Relaxed point defects in BiIn4Te3 (I4/mmm)

Each is one defect in a periodic cell, named by the atoms that it adds and removes. Nearby atoms may have rearranged, and its site needn't be the most stable one. Unless it was free, the lattice is the bulk crystal's, which may come from another functional.

One interstitial P atom (Bi8In32PTe24), relaxed in r2SCAN+rVV10 with the lattice free:
65
Lattice="-12.5022 0.0608 -0.0523 -6.2296 6.2296 12.347 -0.0179 24.9007 24.6941" pbc="T T T"
Te -12.466 3.167 3.031
Te -6.209 3.016 3.07
In -9.333 3.13 3.053
In -3.077 3.094 3.109
In -12.464 3.159 6.131
In -9.361 6.261 6.131
Te -6.267 6.217 6.163
In -12.341 6.138 8.932
In -6.2 6.229 9.244
Te -3.217 6.23 9.16
Te -9.401 6.244 9.313
In -3.096 9.335 9.275
In -9.384 9.359 9.255
Te -6.273 9.354 9.278
Bi -13.228 7.025 11.583
Bi -6.317 6.245 12.343
In -6.212 9.369 12.348
In -9.365 12.47 12.33
In -3.13 12.45 12.348
Te -9.385 9.284 12.351
Te -3.218 9.457 12.362
In -12.349 9.668 12.435
Te -9.348 12.436 15.394
Te -15.6 12.493 15.378
In -12.466 12.461 15.418
In -6.215 12.454 15.355
In -9.365 15.604 15.411
Te -12.474 15.521 15.504
In -3.085 15.546 15.456
Te -6.253 12.492 18.42
In -9.38 12.466 18.494
Bi -15.607 15.615 18.5
In -12.477 15.565 18.539
Bi -9.35 15.589 18.509
In -6.227 15.619 18.494
Te -12.456 18.694 18.546
In -9.327 18.716 18.539
In -3.091 18.679 18.559
Te -6.221 15.685 21.507
Te -15.601 18.722 21.594
In -12.461 18.699 21.573
Te -9.345 18.742 21.625
In -6.22 18.669 21.591
Te -12.483 21.84 21.594
In -3.093 21.773 21.637
In -9.35 21.853 21.602
Te -6.235 21.869 21.66
Bi -12.469 18.708 24.645
Bi -6.236 18.786 24.69
Te -15.506 21.744 24.674
In -12.461 21.833 24.678
In -6.184 21.828 24.749
Te -9.275 21.853 24.698
In -3.148 24.864 24.749
In -9.659 24.817 24.782
P -5.568 24.248 25.413
Te -12.427 21.816 27.741
In -12.452 24.934 27.765
Te -9.236 24.907 27.764
Te -15.512 24.943 27.851
In -6.178 24.858 27.882
Bi -15.606 28.075 30.847
Te -12.438 24.965 30.857
Bi -9.357 28.037 30.871
In -6.229 28.001 30.906
